Relaxed structures from a DFT study of Ti at the Σ27 (115)[1-10] symmetric tilt grain boundary in fcc Cu

They can include metastable forms and reference structures, such as a clean host or a free molecule. Learned potentials proposed many of the starting structures, and made any amorphous part.

A periodic cell (Cu215Ti), relaxed in r2SCAN with the first 30 atoms held:
216
Lattice="7.5851 0 0 0 13.1378 0 0 0 24.9664" pbc="T T T"
Cu 0 7.559 0.283
Cu 2.528 7.559 0.283
Cu 5.057 7.559 0.283
Cu 1.264 2.945 0.716
Cu 3.793 2.945 0.716
Cu 6.321 2.945 0.716
Cu 1.264 5.498 1.005
Cu 3.793 5.498 1.005
Cu 6.321 5.498 1.005
Cu 0 10.713 0.956
Cu 2.528 10.713 0.956
Cu 5.057 10.713 0.956
Cu 1.264 12.79 1.396
Cu 3.793 12.79 1.396
Cu 6.321 12.79 1.396
Cu 1.264 6.221 23.57
Cu 3.793 6.221 23.57
Cu 6.321 6.221 23.57
Cu 0 4.144 24.01
Cu 2.528 4.144 24.01
Cu 5.057 4.144 24.01
Cu 1.264 12.067 23.961
Cu 3.793 12.067 23.961
Cu 6.321 12.067 23.961
Cu 1.264 9.514 24.25
Cu 3.793 9.514 24.25
Cu 6.321 9.514 24.25
Cu 0 0.99 24.683
Cu 2.528 0.99 24.683
Cu 5.057 0.99 24.683
Cu 1.262 8.717 2.035
Cu 3.79 8.715 2.036
Cu 6.318 8.716 2.037
Cu 0.004 1.589 2.287
Cu 2.532 1.588 2.286
Cu 5.061 1.588 2.286
Cu 2.526 4.087 2.632
Cu 5.055 4.086 2.632
Cu 7.583 4.087 2.632
Cu 2.522 6.681 3.007
Cu 5.051 6.683 3.007
Cu 7.58 6.679 3.008
Cu 1.261 10.968 3.086
Cu 3.791 10.966 3.075
Cu 6.32 10.968 3.087
Cu 1.267 0.125 3.816
Cu 3.796 0.123 3.812
Cu 6.327 0.124 3.816
Cu 1.262 2.537 4.232
Cu 3.791 2.537 4.228
Cu 6.32 2.537 4.232
Cu 2.526 9.143 4.181
Cu 5.047 9.143 4.181
Cu 7.58 9.137 4.175
Cu 1.257 4.978 4.598
Cu 3.785 4.982 4.593
Cu 6.313 4.977 4.598
Cu 2.531 11.612 5.149
Cu 5.049 11.611 5.148
Cu 1.254 7.338 5.244
Cu 3.78 7.338 5.247
Cu 6.306 7.338 5.244
Cu 7.583 11.613 5.159
Cu 2.528 0.894 5.808
Cu 5.052 0.893 5.806
Cu 7.583 0.891 5.815
Cu 2.525 3.288 6.225
Cu 5.042 3.287 6.226
Cu 7.576 3.281 6.23
Cu 1.255 9.854 6.253
Cu 3.783 9.865 6.272
Cu 6.31 9.854 6.252
Cu 2.515 5.671 6.664
Cu 5.041 5.67 6.664
Cu 7.57 5.667 6.66
Cu 1.266 12.355 7.231
Cu 3.785 12.356 7.24
Cu 6.303 12.353 7.232
Cu 2.512 8.09 7.335
Cu 5.041 8.089 7.335
Cu 7.569 8.078 7.327
Cu 1.267 1.597 7.867
Cu 3.787 1.577 7.873
Cu 6.305 1.596 7.865
Cu 1.248 4.031 8.23
Cu 3.777 4.013 8.235
Cu 6.306 4.03 8.232
Cu 7.572 10.539 8.338
Cu 2.509 10.57 8.357
Cu 5.048 10.569 8.355
Cu 1.245 6.434 8.662
Cu 3.772 6.432 8.662
Cu 6.299 6.434 8.662
Cu 1.246 8.707 9.424
Cu 3.774 8.718 9.423
Cu 6.301 8.707 9.425
Cu 2.545 13.003 9.51
Cu 5.026 12.998 9.512
Ti 7.578 13.012 9.521
Cu 2.511 2.467 9.84
Cu 5.049 2.466 9.839
Cu 7.573 2.516 9.847
Cu 2.506 4.96 10.176
Cu 5.034 4.96 10.176
Cu 7.562 4.989 10.184
Cu 1.258 10.912 10.526
Cu 3.778 10.939 10.513
Cu 6.298 10.914 10.523
Cu 1.251 6.881 11.102
Cu 3.773 6.87 11.097
Cu 6.295 6.883 11.102
Cu 1.261 1.139 11.529
Cu 3.781 1.111 11.501
Cu 6.301 1.133 11.528
Cu 2.517 8.927 11.581
Cu 5.029 8.929 11.579
Cu 7.566 8.931 11.574
Cu 3.77 3.629 11.757
Cu 6.299 3.648 11.768
Cu 1.241 3.651 11.77
Cu 2.506 12.196 12.198
Cu 5.048 12.194 12.2
Cu 7.571 12.191 12.216
Cu 2.514 5.566 12.791
Cu 5.035 5.565 12.791
Cu 7.566 5.574 12.791
Cu 1.242 10.207 13.194
Cu 3.77 10.223 13.184
Cu 6.3 10.209 13.193
Cu 2.51 2.5 13.482
Cu 5.032 2.499 13.481
Cu 7.564 2.495 13.477
Cu 1.251 7.631 13.514
Cu 3.779 7.625 13.518
Cu 6.305 7.631 13.514
Cu 1.246 0.4 13.898
Cu 3.775 0.4 13.885
Cu 6.304 0.399 13.899
Cu 1.247 4.469 14.573
Cu 3.775 4.474 14.584
Cu 6.304 4.468 14.572
Cu 2.503 11.581 14.757
Cu 5.033 11.581 14.758
Cu 7.561 11.575 14.768
Cu 2.517 9.081 15.114
Cu 5.04 9.082 15.114
Cu 7.57 9.078 15.117
Cu 2.514 6.5 15.521
Cu 5.048 6.501 15.523
Cu 7.573 6.499 15.518
Cu 1.245 2.196 15.598
Cu 3.773 2.196 15.605
Cu 6.3 2.196 15.598
Cu 1.238 13.031 16.305
Cu 3.766 13.031 16.305
Cu 6.295 13.031 16.306
Cu 2.513 4.015 16.7
Cu 5.045 4.015 16.7
Cu 7.571 4.016 16.697
Cu 1.249 10.624 16.717
Cu 3.775 10.627 16.714
Cu 6.302 10.625 16.717
Cu 1.256 8.196 17.093
Cu 3.784 8.194 17.092
Cu 6.312 8.196 17.093
Cu 2.509 1.524 17.668
Cu 5.039 1.524 17.667
Cu 7.567 1.525 17.665
Cu 1.257 5.833 17.732
Cu 3.787 5.832 17.73
Cu 6.316 5.833 17.731
Cu 2.51 12.252 18.303
Cu 5.04 12.252 18.303
Cu 7.567 12.252 18.302
Cu 2.521 9.871 18.726
Cu 5.046 9.871 18.726
Cu 7.576 9.871 18.724
Cu 1.253 3.287 18.751
Cu 3.783 3.288 18.75
Cu 6.313 3.287 18.752
Cu 2.527 7.487 19.156
Cu 5.055 7.488 19.156
Cu 7.583 7.487 19.156
Cu 1.25 0.768 19.744
Cu 3.779 0.768 19.74
Cu 6.308 0.768 19.744
Cu 2.526 5.068 19.801
Cu 5.056 5.068 19.801
Cu 7.584 5.067 19.802
Cu 1.254 11.548 20.367
Cu 3.783 11.549 20.366
Cu 6.312 11.549 20.368
Cu 1.262 9.115 20.73
Cu 3.791 9.115 20.733
Cu 6.319 9.115 20.73
Cu 2.523 2.572 20.807
Cu 5.051 2.571 20.807
Cu 7.579 2.571 20.809
Cu 1.271 6.705 21.149
Cu 3.799 6.705 21.149
Cu 6.327 6.704 21.149
Cu 1.264 4.408 21.878
Cu 3.792 4.409 21.877
Cu 6.32 4.408 21.877
Cu 2.522 0.109 21.969
Cu 5.05 0.109 21.97
Cu 7.578 0.109 21.971
Cu 2.526 10.658 22.333
Cu 5.053 10.657 22.333
Cu 7.582 10.656 22.333
Cu 0.005 8.161 22.678
Cu 2.533 8.161 22.679
Cu 5.062 8.161 22.679
Cu 1.262 2.152 22.938
Cu 3.79 2.152 22.937
Cu 6.319 2.151 22.938

A periodic cell (Cu215Ti), relaxed in r2SCAN with the first 30 atoms held:
216
Lattice="7.5851 0 0 0 13.1378 0 0 0 24.9664" pbc="T T T"
Cu 0 7.559 0.283
Cu 2.528 7.559 0.283
Cu 5.057 7.559 0.283
Cu 1.264 2.945 0.716
Cu 3.793 2.945 0.716
Cu 6.321 2.945 0.716
Cu 1.264 5.498 1.005
Cu 3.793 5.498 1.005
Cu 6.321 5.498 1.005
Cu 0 10.713 0.956
Cu 2.528 10.713 0.956
Cu 5.057 10.713 0.956
Cu 1.264 12.79 1.396
Cu 3.793 12.79 1.396
Cu 6.321 12.79 1.396
Cu 1.264 6.221 23.57
Cu 3.793 6.221 23.57
Cu 6.321 6.221 23.57
Cu 0 4.144 24.01
Cu 2.528 4.144 24.01
Cu 5.057 4.144 24.01
Cu 1.264 12.067 23.961
Cu 3.793 12.067 23.961
Cu 6.321 12.067 23.961
Cu 1.264 9.514 24.25
Cu 3.793 9.514 24.25
Cu 6.321 9.514 24.25
Cu 0 0.99 24.683
Cu 2.528 0.99 24.683
Cu 5.057 0.99 24.683
Cu 1.261 8.722 2.025
Cu 3.79 8.721 2.024
Cu 6.318 8.722 2.023
Cu 0.004 1.596 2.286
Cu 2.531 1.596 2.286
Cu 5.06 1.596 2.284
Cu 2.526 4.096 2.634
Cu 5.055 4.097 2.635
Cu 7.584 4.096 2.635
Cu 2.522 6.686 3.001
Cu 5.051 6.685 3.003
Cu 7.579 6.685 3.002
Cu 1.263 10.978 3.083
Cu 3.789 10.974 3.081
Cu 6.322 10.974 3.081
Cu 1.267 0.138 3.809
Cu 3.794 0.137 3.807
Cu 6.324 0.138 3.808
Cu 1.262 2.557 4.231
Cu 3.79 2.556 4.229
Cu 6.32 2.556 4.229
Cu 2.522 9.142 4.153
Cu 5.051 9.138 4.153
Cu 7.58 9.141 4.154
Cu 1.257 4.993 4.605
Cu 3.784 4.992 4.605
Cu 6.314 4.992 4.606
Cu 2.525 11.635 5.148
Cu 5.053 11.628 5.134
Cu 7.582 11.635 5.148
Cu 1.252 7.349 5.24
Cu 3.777 7.351 5.237
Cu 6.311 7.352 5.238
Cu 2.521 0.928 5.793
Cu 5.052 0.925 5.787
Cu 7.583 0.928 5.793
Cu 2.517 3.316 6.238
Cu 5.047 3.317 6.23
Cu 7.577 3.316 6.239
Cu 1.254 9.859 6.21
Cu 3.785 9.86 6.214
Cu 6.308 9.861 6.214
Cu 2.512 5.699 6.68
Cu 5.041 5.707 6.669
Cu 7.57 5.699 6.68
Cu 1.256 12.399 7.204
Cu 3.79 12.396 7.19
Cu 6.307 12.396 7.189
Cu 2.511 8.111 7.323
Cu 5.039 8.11 7.323
Cu 7.568 8.112 7.323
Cu 3.782 1.641 7.836
Cu 6.305 1.64 7.836
Cu 1.251 1.633 7.86
Cu 3.785 4.08 8.241
Cu 6.294 4.079 8.24
Cu 1.246 4.072 8.253
Cu 2.514 10.595 8.267
Cu 5.042 10.598 8.276
Cu 7.57 10.595 8.267
Cu 1.242 6.486 8.685
Cu 3.772 6.481 8.684
Cu 6.297 6.481 8.683
Cu 1.245 8.795 9.398
Cu 3.769 8.786 9.393
Cu 6.304 8.785 9.394
Cu 2.534 13.073 9.37
Cu 5.042 13.062 9.38
Cu 7.547 13.068 9.373
Cu 2.53 2.518 9.822
Cu 5.039 2.488 9.825
Cu 7.547 2.516 9.82
Cu 2.509 5.024 10.211
Cu 5.033 5.004 10.214
Cu 7.558 5.023 10.211
Cu 1.247 11.112 10.392
Cu 3.772 11.072 10.394
Cu 6.306 11.07 10.396
Cu 1.247 6.982 11.108
Cu 3.776 6.981 11.106
Cu 6.301 6.98 11.105
Cu 3.798 0.982 11.423
Cu 6.28 0.982 11.427
Ti 1.246 1.006 11.47
Cu 2.506 9.092 11.512
Cu 5.036 9.087 11.508
Cu 7.565 9.089 11.514
Cu 3.762 3.582 11.748
Cu 6.303 3.581 11.748
Cu 1.24 3.638 11.752
Cu 5.037 12.048 12.249
Cu 2.523 12.027 12.276
Cu 7.552 12.03 12.274
Cu 2.517 5.577 12.748
Cu 5.041 5.551 12.731
Cu 7.564 5.578 12.747
Cu 1.241 10.116 13.291
Cu 3.779 10.104 13.294
Cu 6.289 10.107 13.291
Cu 2.499 2.432 13.45
Cu 5.033 2.42 13.436
Cu 7.569 2.427 13.449
Cu 1.251 7.605 13.523
Cu 3.786 7.596 13.527
Cu 6.3 7.597 13.527
Cu 1.247 0.321 13.933
Cu 3.766 0.341 13.856
Cu 6.308 0.341 13.861
Cu 1.247 4.426 14.51
Cu 3.782 4.431 14.514
Cu 6.3 4.431 14.515
Cu 2.507 11.523 14.813
Cu 5.032 11.542 14.795
Cu 7.559 11.526 14.811
Cu 2.514 9.011 15.171
Cu 5.042 9.014 15.182
Cu 7.567 9.012 15.17
Cu 2.517 6.443 15.521
Cu 7.573 6.443 15.52
Cu 5.045 6.45 15.534
Cu 1.243 2.157 15.58
Cu 3.776 2.163 15.567
Cu 6.294 2.163 15.568
Cu 1.239 12.995 16.342
Cu 3.767 13.011 16.302
Cu 6.295 13.011 16.304
Cu 2.515 3.993 16.648
Cu 7.57 3.994 16.648
Cu 5.042 3.996 16.656
Cu 1.247 10.583 16.747
Cu 3.779 10.593 16.746
Cu 6.302 10.594 16.746
Cu 1.254 8.145 17.124
Cu 3.78 8.152 17.131
Cu 6.315 8.152 17.132
Cu 2.513 1.512 17.651
Cu 5.037 1.512 17.652
Cu 7.563 1.513 17.651
Cu 1.257 5.786 17.744
Cu 3.784 5.79 17.744
Cu 6.314 5.79 17.744
Cu 2.517 12.231 18.314
Cu 5.038 12.236 18.308
Cu 7.562 12.231 18.314
Cu 1.254 3.282 18.723
Cu 3.783 3.283 18.725
Cu 6.31 3.283 18.725
Cu 2.52 9.845 18.746
Cu 5.048 9.849 18.745
Cu 7.577 9.845 18.746
Cu -0.001 7.457 19.175
Cu 2.524 7.457 19.175
Cu 5.054 7.459 19.175
Cu 1.25 0.759 19.731
Cu 3.778 0.761 19.733
Cu 6.307 0.76 19.732
Cu 2.526 5.042 19.816
Cu 5.054 5.044 19.818
Cu 7.582 5.042 19.815
Cu 1.256 11.537 20.37
Cu 3.785 11.539 20.375
Cu 6.311 11.54 20.374
Cu 1.262 9.099 20.744
Cu 3.791 9.102 20.743
Cu 6.319 9.102 20.744
Cu 2.522 2.565 20.794
Cu 5.05 2.566 20.794
Cu 7.579 2.565 20.793
Cu 1.27 6.687 21.162
Cu 3.797 6.689 21.16
Cu 6.327 6.689 21.159
Cu 1.263 4.394 21.885
Cu 3.791 4.395 21.886
Cu 6.321 4.394 21.885
Cu 2.521 0.103 21.964
Cu 5.049 0.105 21.96
Cu 7.578 0.103 21.964
Cu 2.525 10.653 22.337
Cu 5.054 10.652 22.339
Cu 7.583 10.653 22.337
Cu 0.004 8.156 22.684
Cu 2.533 8.156 22.684
Cu 5.061 8.156 22.683
Cu 1.262 2.142 22.931
Cu 3.79 2.144 22.932
Cu 6.318 2.143 22.932

A periodic cell (Cu215Ti), relaxed in r2SCAN with the first 30 atoms held:
216
Lattice="7.5851 0 0 0 13.1378 0 0 0 24.9664" pbc="T T T"
Cu 0 7.559 0.283
Cu 2.528 7.559 0.283
Cu 5.057 7.559 0.283
Cu 1.264 2.945 0.716
Cu 3.793 2.945 0.716
Cu 6.321 2.945 0.716
Cu 1.264 5.498 1.005
Cu 3.793 5.498 1.005
Cu 6.321 5.498 1.005
Cu 0 10.713 0.956
Cu 2.528 10.713 0.956
Cu 5.057 10.713 0.956
Cu 1.264 12.79 1.396
Cu 3.793 12.79 1.396
Cu 6.321 12.79 1.396
Cu 1.264 6.221 23.57
Cu 3.793 6.221 23.57
Cu 6.321 6.221 23.57
Cu 0 4.144 24.01
Cu 2.528 4.144 24.01
Cu 5.057 4.144 24.01
Cu 1.264 12.067 23.961
Cu 3.793 12.067 23.961
Cu 6.321 12.067 23.961
Cu 1.264 9.514 24.25
Cu 3.793 9.514 24.25
Cu 6.321 9.514 24.25
Cu 0 0.99 24.683
Cu 2.528 0.99 24.683
Cu 5.057 0.99 24.683
Cu 1.262 8.72 2.03
Cu 3.787 8.72 2.025
Cu 6.321 8.719 2.025
Cu 0.003 1.588 2.286
Cu 2.531 1.588 2.286
Cu 5.06 1.59 2.286
Cu 2.525 4.088 2.631
Cu 5.055 4.088 2.631
Cu 7.583 4.088 2.631
Cu 2.522 6.68 3.001
Cu 5.05 6.681 3
Cu 7.578 6.679 3.003
Cu 1.263 10.971 3.088
Cu 3.79 10.972 3.089
Cu 6.319 10.972 3.089
Cu 1.266 0.126 3.815
Cu 3.794 0.129 3.815
Cu 6.324 0.129 3.815
Cu 5.05 9.129 4.144
Cu 1.261 2.54 4.229
Cu 3.789 2.542 4.23
Cu 6.319 2.542 4.23
Cu 2.521 9.135 4.163
Cu 7.579 9.136 4.163
Cu 1.257 4.975 4.6
Cu 3.784 4.983 4.596
Cu 6.314 4.983 4.596
Cu 1.251 7.333 5.234
Cu 3.783 7.34 5.24
Cu 6.304 7.34 5.239
Cu 2.524 11.625 5.167
Cu 5.053 11.628 5.163
Cu 7.583 11.625 5.168
Cu 2.519 0.901 5.809
Cu 5.051 0.907 5.805
Cu 7.583 0.901 5.809
Cu 2.517 3.289 6.233
Cu 5.046 3.304 6.223
Cu 7.575 3.289 6.232
Cu 1.253 9.845 6.225
Cu 3.791 9.841 6.211
Cu 6.3 9.841 6.211
Cu 2.515 5.675 6.665
Cu 5.041 5.682 6.668
Cu 7.565 5.675 6.664
Cu 3.787 12.378 7.237
Cu 6.307 12.378 7.235
Cu 2.512 8.084 7.32
Cu 5.039 8.097 7.338
Cu 7.565 8.084 7.319
Cu 1.255 12.368 7.265
Cu 1.25 1.601 7.869
Cu 3.788 1.616 7.853
Cu 6.299 1.617 7.851
Cu 1.245 4.025 8.237
Cu 3.774 4.04 8.236
Cu 6.302 4.041 8.236
Cu 2.532 10.546 8.282
Cu 7.55 10.546 8.282
Cu 5.041 10.567 8.306
Cu 1.242 6.423 8.655
Cu 3.769 6.452 8.672
Cu 6.3 6.453 8.673
Cu 1.243 8.71 9.402
Cu 3.766 8.745 9.424
Cu 6.305 8.746 9.423
Cu 2.549 13.068 9.44
Cu 7.538 13.068 9.435
Cu 5.044 13.045 9.467
Cu 2.514 2.485 9.836
Cu 5.039 2.476 9.834
Cu 7.564 2.485 9.837
Cu 2.502 4.975 10.188
Cu 5.033 4.974 10.182
Cu 7.562 4.977 10.189
Ti 1.248 11.035 10.481
Cu 3.794 11.007 10.468
Cu 6.288 11.007 10.469
Cu 1.244 6.899 11.092
Cu 3.779 6.897 11.099
Cu 6.292 6.898 11.1
Cu 1.247 1.02 11.439
Cu 3.777 1.088 11.492
Cu 6.306 1.087 11.492
Cu 2.508 8.949 11.573
Cu 5.035 8.975 11.554
Cu 7.563 8.952 11.57
Cu 1.239 3.597 11.746
Cu 3.767 3.615 11.749
Cu 6.297 3.615 11.749
Cu 5.041 12.175 12.236
Cu 2.553 12.182 12.278
Cu 7.528 12.177 12.284
Cu 2.507 5.558 12.767
Cu 5.038 5.55 12.768
Cu 7.569 5.56 12.765
Cu 1.242 10.207 13.212
Cu 3.769 10.191 13.211
Cu 6.299 10.189 13.212
Cu 2.506 2.485 13.467
Cu 5.034 2.491 13.466
Cu 7.561 2.487 13.468
Cu 1.251 7.625 13.513
Cu 3.784 7.612 13.518
Cu 6.302 7.613 13.516
Cu 1.248 0.403 13.891
Cu 3.792 0.414 13.917
Cu 6.289 0.414 13.918
Cu 1.246 4.466 14.56
Cu 3.775 4.469 14.561
Cu 6.304 4.471 14.561
Cu 2.507 11.577 14.782
Cu 5.034 11.577 14.77
Cu 7.56 11.576 14.785
Cu 2.514 9.067 15.127
Cu 5.042 9.07 15.12
Cu 7.57 9.065 15.127
Cu 2.516 6.493 15.52
Cu 5.045 6.491 15.531
Cu 7.573 6.494 15.522
Cu 1.243 2.197 15.595
Cu 3.772 2.205 15.602
Cu 6.298 2.206 15.602
Cu 1.239 13.035 16.311
Cu 3.767 13.034 16.314
Cu 6.296 13.034 16.315
Cu 2.514 4.023 16.689
Cu 5.042 4.025 16.692
Cu 7.572 4.022 16.689
Cu 1.247 10.622 16.723
Cu 3.777 10.623 16.722
Cu 6.302 10.622 16.722
Cu 1.254 8.192 17.1
Cu 3.785 8.192 17.101
Cu 6.31 8.191 17.101
Cu 2.509 1.53 17.669
Cu 5.038 1.527 17.667
Cu 7.567 1.53 17.669
Cu 1.258 5.832 17.735
Cu 3.785 5.831 17.739
Cu 6.316 5.83 17.74
Cu 2.511 12.253 18.308
Cu 5.039 12.251 18.306
Cu 7.568 12.254 18.307
Cu 1.254 3.296 18.744
Cu 3.783 3.292 18.746
Cu 6.311 3.293 18.745
Cu 2.519 9.871 18.73
Cu 5.047 9.869 18.73
Cu 7.575 9.872 18.73
Cu 2.527 7.487 19.161
Cu 5.055 7.485 19.163
Cu 7.583 7.488 19.16
Cu 1.251 0.771 19.743
Cu 3.78 0.769 19.743
Cu 6.307 0.769 19.744
Cu 2.527 5.066 19.806
Cu 5.055 5.067 19.808
Cu 7.584 5.067 19.806
Cu 3.785 11.55 20.37
Cu 6.311 11.55 20.371
Cu 1.255 11.55 20.369
Cu 1.262 9.116 20.735
Cu 3.79 9.115 20.734
Cu 6.319 9.115 20.734
Cu 2.522 2.575 20.803
Cu 5.051 2.573 20.806
Cu 7.579 2.575 20.803
Cu 1.27 6.703 21.151
Cu 3.797 6.704 21.153
Cu 6.328 6.704 21.153
Cu 1.264 4.408 21.88
Cu 3.792 4.408 21.88
Cu 6.321 4.408 21.88
Cu 2.522 0.109 21.968
Cu 5.05 0.11 21.974
Cu 7.578 0.109 21.968
Cu 2.526 10.658 22.334
Cu 5.054 10.656 22.336
Cu 7.582 10.658 22.334
Cu 0.005 8.161 22.68
Cu 2.532 8.161 22.68
Cu 5.061 8.161 22.68
Cu 1.262 2.149 22.935
Cu 3.789 2.152 22.937
Cu 6.319 2.151 22.937

A periodic cell (Cu215Ti), relaxed in r2SCAN with the first 30 atoms held:
216
Lattice="7.5851 0 0 0 13.1378 0 0 0 24.9664" pbc="T T T"
Cu 0 7.559 0.283
Cu 2.528 7.559 0.283
Cu 5.057 7.559 0.283
Cu 1.264 2.945 0.716
Cu 3.793 2.945 0.716
Cu 6.321 2.945 0.716
Cu 1.264 5.498 1.005
Cu 3.793 5.498 1.005
Cu 6.321 5.498 1.005
Cu 0 10.713 0.956
Cu 2.528 10.713 0.956
Cu 5.057 10.713 0.956
Cu 1.264 12.79 1.396
Cu 3.793 12.79 1.396
Cu 6.321 12.79 1.396
Cu 1.264 6.221 23.57
Cu 3.793 6.221 23.57
Cu 6.321 6.221 23.57
Cu 0 4.144 24.01
Cu 2.528 4.144 24.01
Cu 5.057 4.144 24.01
Cu 1.264 12.067 23.961
Cu 3.793 12.067 23.961
Cu 6.321 12.067 23.961
Cu 1.264 9.514 24.25
Cu 3.793 9.514 24.25
Cu 6.321 9.514 24.25
Cu 0 0.99 24.683
Cu 2.528 0.99 24.683
Cu 5.057 0.99 24.683
Cu 1.261 8.722 2.03
Cu 3.79 8.72 2.032
Cu 6.319 8.721 2.031
Cu 0.003 1.592 2.285
Cu 2.53 1.594 2.285
Cu 5.06 1.594 2.286
Cu 2.525 4.092 2.633
Cu 5.056 4.092 2.633
Cu 7.583 4.092 2.635
Cu 2.521 6.683 3.002
Cu 5.052 6.682 3.003
Cu 7.579 6.684 3.002
Cu 1.261 10.977 3.085
Cu 3.792 10.972 3.09
Cu 6.322 10.977 3.086
Cu 1.265 0.136 3.815
Cu 3.794 0.128 3.799
Cu 6.322 0.136 3.814
Cu 3.79 2.547 4.228
Cu 1.26 2.55 4.234
Cu 6.32 2.55 4.233
Cu 2.518 9.148 4.166
Cu 5.054 9.148 4.166
Cu 7.579 9.144 4.168
Cu 1.256 4.987 4.604
Cu 3.785 4.986 4.598
Cu 6.314 4.987 4.604
Cu 1.251 7.345 5.237
Cu 6.308 7.345 5.237
Cu 3.78 7.352 5.224
Cu 2.525 11.634 5.161
Cu 5.051 11.634 5.161
Cu 7.581 11.633 5.157
Cu 2.533 0.914 5.791
Cu 5.041 0.913 5.79
Cu 7.579 0.915 5.804
Cu 2.521 3.309 6.232
Cu 5.044 3.307 6.231
Cu 7.575 3.301 6.245
Cu 1.253 9.867 6.234
Cu 3.782 9.861 6.231
Cu 6.31 9.867 6.233
Cu 2.521 5.699 6.663
Cu 5.034 5.698 6.663
Cu 7.569 5.689 6.67
Cu 1.254 12.393 7.232
Cu 3.783 12.398 7.24
Cu 6.312 12.391 7.23
Cu 2.511 8.102 7.318
Cu 5.039 8.101 7.318
Cu 7.567 8.101 7.316
Cu 1.273 1.621 7.845
Cu 6.285 1.614 7.849
Cu 3.78 1.624 7.866
Cu 1.263 4.076 8.24
Cu 6.288 4.072 8.239
Cu 3.776 4.054 8.251
Cu 2.512 10.591 8.296
Cu 5.043 10.59 8.298
Cu 7.57 10.579 8.297
Cu 1.244 6.471 8.675
Cu 3.771 6.461 8.675
Cu 6.298 6.469 8.675
Cu 1.245 8.763 9.395
Cu 3.772 8.765 9.392
Cu 6.3 8.761 9.395
Cu 7.569 13.022 9.448
Cu 2.505 13.068 9.464
Cu 5.048 13.066 9.463
Cu 2.532 2.5 9.867
Cu 5.019 2.496 9.87
Ti 7.569 2.502 9.883
Cu 2.503 5.003 10.217
Cu 5.037 5.001 10.217
Cu 7.563 5.045 10.228
Cu 1.248 11.021 10.432
Cu 3.774 11.042 10.417
Cu 6.3 11.018 10.434
Cu 1.258 6.973 11.103
Cu 3.776 6.959 11.093
Cu 6.294 6.973 11.103
Cu 1.278 1.034 11.513
Cu 3.776 1.047 11.49
Cu 6.275 1.028 11.509
Cu 7.565 9.045 11.527
Cu 2.514 9.058 11.524
Cu 5.03 9.058 11.524
Cu 3.768 3.645 11.801
Cu 1.257 3.67 11.827
Cu 6.282 3.666 11.826
Cu 2.519 12.105 12.231
Cu 5.029 12.104 12.23
Cu 7.568 12.128 12.221
Cu 2.519 5.628 12.786
Cu 5.032 5.627 12.786
Cu 7.567 5.623 12.779
Cu 1.24 10.189 13.236
Cu 6.299 10.188 13.236
Cu 3.77 10.172 13.253
Cu 2.506 2.398 13.444
Cu 5.033 2.397 13.443
Cu 7.562 2.391 13.426
Cu 1.249 7.664 13.504
Cu 3.777 7.67 13.502
Cu 6.305 7.662 13.505
Cu 1.248 0.325 13.906
Cu 3.773 0.328 13.892
Cu 6.301 0.326 13.905
Cu 1.248 4.413 14.507
Cu 3.775 4.4 14.496
Cu 6.303 4.414 14.508
Cu 2.504 11.54 14.806
Cu 5.034 11.541 14.805
Cu 7.561 11.542 14.805
Cu 7.569 9.05 15.145
Cu 2.509 9.047 15.153
Cu 5.045 9.047 15.153
Cu 2.518 6.455 15.491
Cu 5.041 6.454 15.489
Cu 7.573 6.457 15.49
Cu 1.239 2.163 15.575
Cu 3.771 2.158 15.576
Cu 6.301 2.163 15.574
Cu 1.238 13.01 16.325
Cu 3.767 13.008 16.321
Cu 6.297 13.01 16.324
Cu 2.516 4 16.647
Cu 5.04 3.999 16.649
Cu 7.571 4.001 16.648
Cu 1.246 10.597 16.747
Cu 3.777 10.597 16.744
Cu 6.307 10.598 16.746
Cu 1.251 8.157 17.102
Cu 3.782 8.159 17.105
Cu 6.312 8.157 17.103
Cu 2.51 1.517 17.657
Cu 5.037 1.517 17.658
Cu 7.566 1.517 17.66
Cu 1.257 5.8 17.723
Cu 3.785 5.8 17.724
Cu 6.314 5.8 17.723
Cu 2.512 12.236 18.316
Cu 5.04 12.237 18.315
Cu 7.568 12.239 18.319
Cu 1.254 3.291 18.72
Cu 3.782 3.291 18.723
Cu 6.311 3.291 18.719
Cu 7.576 9.848 18.742
Cu 2.52 9.85 18.741
Cu 5.048 9.851 18.742
Cu 2.524 7.464 19.159
Cu 5.054 7.464 19.159
Cu 7.582 7.463 19.162
Cu 1.252 0.763 19.739
Cu 3.779 0.763 19.738
Cu 6.306 0.764 19.739
Cu 2.526 5.054 19.806
Cu 5.055 5.053 19.806
Cu 7.583 5.053 19.805
Cu 1.256 11.54 20.376
Cu 3.784 11.541 20.374
Cu 6.312 11.541 20.376
Cu 1.263 9.103 20.739
Cu 3.791 9.103 20.739
Cu 6.318 9.103 20.74
Cu 2.523 2.574 20.791
Cu 5.051 2.574 20.79
Cu 7.579 2.573 20.79
Cu 1.27 6.694 21.155
Cu 3.798 6.695 21.153
Cu 6.326 6.694 21.154
Cu 1.263 4.4 21.88
Cu 3.792 4.401 21.882
Cu 6.321 4.401 21.88
Cu 2.522 0.106 21.967
Cu 5.049 0.105 21.967
Cu 7.578 0.106 21.966
Cu 2.526 10.652 22.338
Cu 5.054 10.652 22.337
Cu 7.582 10.652 22.338
Cu 0.004 8.157 22.682
Cu 2.533 8.156 22.682
Cu 5.06 8.156 22.682
Cu 1.262 2.146 22.93
Cu 3.791 2.145 22.928
Cu 6.319 2.147 22.93
